Relaxed crystal structures

BaNi3Se4 (P6/mmm), relaxed in r2SCAN:
{"group": "P6/mmm", "cell": {"a": 5.791, "c": 6.631}, "sites": [["Ba", "1a", 0, 0, 0], ["Ni", "3g", 0.5, 0, 0.5], ["Se", "4h", "1/3", "2/3", 0.26]]}

BaNi3Se4 (C2/m), relaxed in r2SCAN:
{"group": "C2/m", "cell": {"a": 11.122, "b": 5.542, "c": 6.528, "beta": 105.61}, "sites": [["Ba", "2a", 0, 0, 0], ["Ni", "2d", 0, 0.5, 0.5], ["Ni", "4f", 0.25, 0.25, 0.5], ["Se", "4i", 0.3825, 0, 0.742], ["Se", "4i", 0.3057, 0, 0.2538]]}

BaNi3Se4 (I-42m), relaxed in r2SCAN:
{"group": "I-42m", "cell": {"a": 6.2, "c": 9.327}, "sites": [["Ba", "2a", 0, 0, 0], ["Ni", "2b", 0, 0, 0.5], ["Ni", "4d", 0, 0.5, 0.25], ["Se", "8i", 0.1887, 0.1887, 0.3246]]}

BaNi3Se4 (P21/c), relaxed in r2SCAN:
{"group": "P2_1/a", "cell": {"a": 6.558, "b": 6.454, "c": 17.034, "beta": 103.86}, "sites": [["Ba", "4e", 0.1783, 0.4989, 0.3895], ["Ni", "4e", 0.2258, 0.4573, 0.0848], ["Ni", "4e", 0.3811, -0.0081, 0.1625], ["Ni", "4e", 0.6006, 0.4734, 0.2696], ["Se", "4e", 0.8723, 0.3463, 0.038], ["Se", "4e", 0.0341, 0.8403, 0.1497], ["Se", "4e", 0.2681, 0.3105, 0.2212], ["Se", "4e", 0.6953, 0.5042, 0.4116]]}

BaNi3Se4 (Pc), relaxed in r2SCAN:
{"group": "Pa", "cell": {"a": 6.554, "b": 6.453, "c": 40.284, "beta": 91.67}, "sites": [["Ba", "2a", 0.724, 0.7471, 0.3284], ["Ba", "2a", 0.2407, 0.7508, 0.4141], ["Ba", "2a", 0.7557, 0.7494, 0.4967], ["Ba", "2a", 0.7708, 0.249, 0.5792], ["Ba", "2a", 0.2878, 0.2537, 0.665], ["Ni", "2a", 0.1096, 0.2312, 0.0117], ["Ni", "2a", 0.2422, 0.743, 0.0491], ["Ni", "2a", 0.4075, 0.2509, 0.088], ["Ni", "2a", 0.5723, 0.7493, 0.1253], ["Ni", "2a", 0.7297, 0.2497, 0.1637], ["Ni", "2a", 0.8953, 0.744, 0.2013], ["Ni", "2a", 0.0494, 0.256, 0.236], ["Ni", "2a", 0.2076, 0.7324, 0.2744], ["Ni", "2a", 0.737, 0.2687, 0.9441], ["Ni", "2a", 0.6044, 0.7571, 0.9065], ["Ni", "2a", 0.4377, 0.249, 0.868], ["Ni", "2a", 0.2791, 0.7509, 0.8299], ["Ni", "2a", 0.1149, 0.2563, 0.792], ["Ni", "2a", 0.96, 0.7437, 0.7575], ["Ni", "2a", 0.8025, 0.2671, 0.719], ["Se", "2a", 0.7769, 0.09, -0.0038], ["Se", "2a", 0.9085, 0.5817, 0.0329], ["Se", "2a", 0.0795, 0.0808, 0.0689], ["Se", "2a", 0.2395, 0.5858, 0.1073], ["Se", "2a", 0.4011, 0.0799, 0.1453], ["Se", "2a", 0.5646, 0.5839, 0.1812], ["Se", "2a", 0.7202, 0.0779, 0.2242], ["Se", "2a", 0.8865, 0.5791, 0.2574], ["Se", "2a", 0.2269, 0.7566, 0.3334], ["Se", "2a", 0.7407, 0.7488, 0.413], ["Se", "2a", 0.2557, 0.7507, 0.4967], ["Se", "2a", 0.2707, 0.2514, 0.5804], ["Se", "2a", 0.7845, 0.2424, 0.6599], ["Se", "2a", 0.1244, 0.4213, 0.7359], ["Se", "2a", 0.2893, 0.9211, 0.7693], ["Se", "2a", 0.4439, 0.4171, 0.8125], ["Se", "2a", 0.61, 0.9177, 0.8474], ["Se", "2a", 0.7661, 0.4172, 0.8868], ["Se", "2a", 0.9378, 0.9187, 0.9228], ["Se", "2a", 0.0698, 0.4102, 0.9594]]}

BaNi3Se4 (P-1), relaxed in r2SCAN:
{"group": "P-1", "cell": {"a": 6.584, "b": 6.454, "c": 40.839, "alpha": 89.86, "beta": 91.17, "gamma": 90.16}, "sites": [["Ba", "2i", 0.7259, 0.7488, 0.3344], ["Ba", "2i", 0.2319, 0.2588, 0.3361], ["Ba", "2i", 0.238, 0.7528, 0.4181], ["Ba", "2i", 0.7409, 0.2498, 0.4186], ["Ba", "2i", 0.7492, 0.7491, 0.4997], ["Ni", "2i", 0.0803, 0.2501, 0.0187], ["Ni", "2i", 0.58, 0.7498, 0.0187], ["Ni", "2i", 0.2391, 0.7497, 0.0559], ["Ni", "2i", 0.7389, 0.2495, 0.056], ["Ni", "2i", 0.3989, 0.2487, 0.0936], ["Ni", "2i", 0.8997, 0.7493, 0.0933], ["Ni", "2i", 0.5597, 0.7496, 0.1304], ["Ni", "2i", 0.0599, 0.2484, 0.1305], ["Ni", "2i", 0.7163, 0.2448, 0.1686], ["Ni", "2i", 0.216, 0.7465, 0.1681], ["Ni", "2i", 0.8768, 0.7555, 0.2048], ["Ni", "2i", 0.3805, 0.2515, 0.2061], ["Ni", "2i", 0.0171, 0.2723, 0.2399], ["Ni", "2i", 0.5276, 0.7373, 0.2388], ["Ni", "2i", 0.1786, 0.7298, 0.2763], ["Se", "2i", 0.7499, 0.0832, 0.0001], ["Se", "2i", 0.9096, 0.5822, 0.0374], ["Se", "2i", 0.4097, 0.417, 0.0375], ["Se", "2i", 0.0697, 0.0819, 0.0745], ["Se", "2i", 0.5692, 0.9169, 0.0746], ["Se", "2i", 0.2288, 0.5826, 0.112], ["Se", "2i", 0.7287, 0.4152, 0.1122], ["Se", "2i", 0.3872, 0.0793, 0.1499], ["Se", "2i", 0.8885, 0.9172, 0.1489], ["Se", "2i", 0.5466, 0.5816, 0.1855], ["Se", "2i", 0.0465, 0.4157, 0.1854], ["Se", "2i", 0.7051, 0.0764, 0.2259], ["Se", "2i", 0.2062, 0.9249, 0.2262], ["Se", "2i", 0.8536, 0.5904, 0.2592], ["Se", "2i", 0.3465, 0.4165, 0.2609], ["Se", "2i", 0.2252, 0.7621, 0.3339], ["Se", "2i", 0.7352, 0.2463, 0.3406], ["Se", "2i", 0.7381, 0.7493, 0.4174], ["Se", "2i", 0.2414, 0.2532, 0.4179], ["Se", "2i", 0.2489, 0.7511, 0.4985]]}

BaNi3Se4 (P2), relaxed in r2SCAN:
{"group": "P2", "cell": {"a": 5.254, "b": 5.564, "c": 7.156, "beta": 111.39}, "sites": [["Ba", "1a", 0, 0, 0], ["Ni", "1b", 0, 0.2419, 0.5], ["Ni", "1d", 0.5, 0.2518, 0.5], ["Ni", "1d", 0.5, 0.7098, 0.5], ["Se", "2e", 0.1289, 0.4905, 0.2885], ["Se", "2e", 0.3534, 0.9816, 0.695]]}

BaNi3Se4 (Cm), relaxed in r2SCAN:
{"group": "Cm", "cell": {"a": 10.396, "b": 5.894, "c": 6.85, "beta": 107.38}, "sites": [["Ba", "2a", 0, 0, 0], ["Ni", "2a", 0.44, 0, 0.6933], ["Ni", "4b", 0.1887, 0.2503, 0.6932], ["Se", "2a", 0.2287, 0, 0.4629], ["Se", "2a", 0.3214, 0, 0.9373], ["Se", "2a", 0.5588, 0, 0.4608], ["Se", "2a", 0.6532, 0, 0.9384]]}

BaNi3Se4 (P21/m), relaxed in r2SCAN:
{"group": "P2_1/m", "cell": {"a": 10.387, "b": 5.937, "c": 6.735, "beta": 106.35}, "sites": [["Ba", "2e", 0.2975, 0.25, 0.7989], ["Ni", "2e", 0.7504, 0.25, 0.4984], ["Ni", "2c", 0, 0, 0.5], ["Ni", "2d", 0.5, 0, 0.5], ["Se", "2e", 0.6289, 0.25, 0.7399], ["Se", "2e", 0.9584, 0.25, 0.7386], ["Se", "2e", 0.5382, 0.25, 0.2595], ["Se", "2e", 0.8744, 0.25, 0.2606]]}

BaNi3Se4 (P-1), no spin, relaxed in r2SCAN:
{"group": "P-1", "cell": {"a": 6.463, "b": 6.487, "c": 39.999, "alpha": 90.93, "beta": 92.22, "gamma": 89.22}, "sites": [["Ba", "2i", 0.7087, 0.7346, 0.3322], ["Ba", "2i", 0.2069, 0.2359, 0.331], ["Ba", "2i", 0.2299, 0.7422, 0.4161], ["Ba", "2i", 0.7297, 0.2417, 0.4168], ["Ba", "2i", 0.7502, 0.7498, 0.5003], ["Ni", "2i", 0.0829, 0.2546, 0.0178], ["Ni", "2i", 0.5836, 0.7474, 0.0182], ["Ni", "2i", 0.2534, 0.7507, 0.0547], ["Ni", "2i", 0.7552, 0.252, 0.0551], ["Ni", "2i", 0.4231, 0.254, 0.0925], ["Ni", "2i", 0.9265, 0.7632, 0.0926], ["Ni", "2i", 0.5897, 0.7716, 0.128], ["Ni", "2i", 0.0904, 0.2565, 0.1278], ["Ni", "2i", 0.765, 0.2504, 0.1652], ["Ni", "2i", 0.2753, 0.7645, 0.1689], ["Ni", "2i", 0.9234, 0.7664, 0.2055], ["Ni", "2i", 0.439, 0.2849, 0.2035], ["Ni", "2i", 0.0592, 0.3281, 0.2356], ["Ni", "2i", 0.5454, 0.6846, 0.2347], ["Ni", "2i", 0.2096, 0.7074, 0.272], ["Se", "2i", 0.7497, 0.0848, 0.0001], ["Se", "2i", 0.9177, 0.5864, 0.0369], ["Se", "2i", 0.418, 0.4185, 0.037], ["Se", "2i", 0.0919, 0.0881, 0.0731], ["Se", "2i", 0.5909, 0.9234, 0.0735], ["Se", "2i", 0.2591, 0.5983, 0.1103], ["Se", "2i", 0.7576, 0.4181, 0.1097], ["Se", "2i", 0.4187, 0.0927, 0.149], ["Se", "2i", 0.9268, 0.93, 0.1478], ["Se", "2i", 0.6176, 0.5964, 0.1805], ["Se", "2i", 0.1156, 0.4395, 0.1813], ["Se", "2i", 0.7732, 0.1186, 0.2204], ["Se", "2i", 0.2581, 0.9099, 0.2256], ["Se", "2i", 0.8757, 0.6022, 0.2577], ["Se", "2i", 0.3885, 0.4057, 0.2584], ["Se", "2i", 0.212, 0.7384, 0.3317], ["Se", "2i", 0.7112, 0.2323, 0.3367], ["Se", "2i", 0.7302, 0.7414, 0.4162], ["Se", "2i", 0.2294, 0.2423, 0.4153], ["Se", "2i", 0.2498, 0.7501, 0.4986]]}

BaNi3Se4 (P21/c), relaxed in r2SCAN:
{"group": "P2_1/c", "cell": {"a": 30.226, "b": 6.896, "c": 6.705, "beta": 92.1}, "sites": [["Ba", "4e", 0.0534, 0.0025, 0.2589], ["Ba", "4e", 0.1665, 0.5057, 0.2801], ["Ni", "4e", 0.2359, 0.0805, 0.2485], ["Ni", "4e", 0.3013, 0.6111, 0.2302], ["Ni", "4e", 0.314, 0.105, 0.117], ["Ni", "4e", 0.3795, 0.6038, 0.1042], ["Ni", "4e", 0.4287, 0.1127, 0.8153], ["Ni", "4e", 0.4932, 0.62, 0.8087], ["Se", "4e", 0.0557, 0.5031, 0.2595], ["Se", "4e", 0.1593, 0.0062, 0.2769], ["Se", "4e", 0.2598, 0.1501, 0.5735], ["Se", "4e", 0.2629, 0.6486, 0.5299], ["Se", "4e", 0.3529, 0.1463, 0.8044], ["Se", "4e", 0.3544, 0.6388, 0.7818], ["Se", "4e", 0.4536, 0.1298, 0.1399], ["Se", "4e", 0.4549, 0.638, 0.1151]]}

NiSe (P21/c), relaxed in r2SCAN:
{"group": "P2_1/c", "cell": {"a": 6.52, "b": 7.028, "c": 6.626, "beta": 117.47}, "sites": [["Ni", "4e", 0.6297, 0.1096, 0.6578], ["Ni", "4e", 0.9637, 0.6171, 0.7948], ["Se", "4e", 0.7599, 0.1329, 0.0408], ["Se", "4e", 0.7637, 0.6401, 0.0183]]}
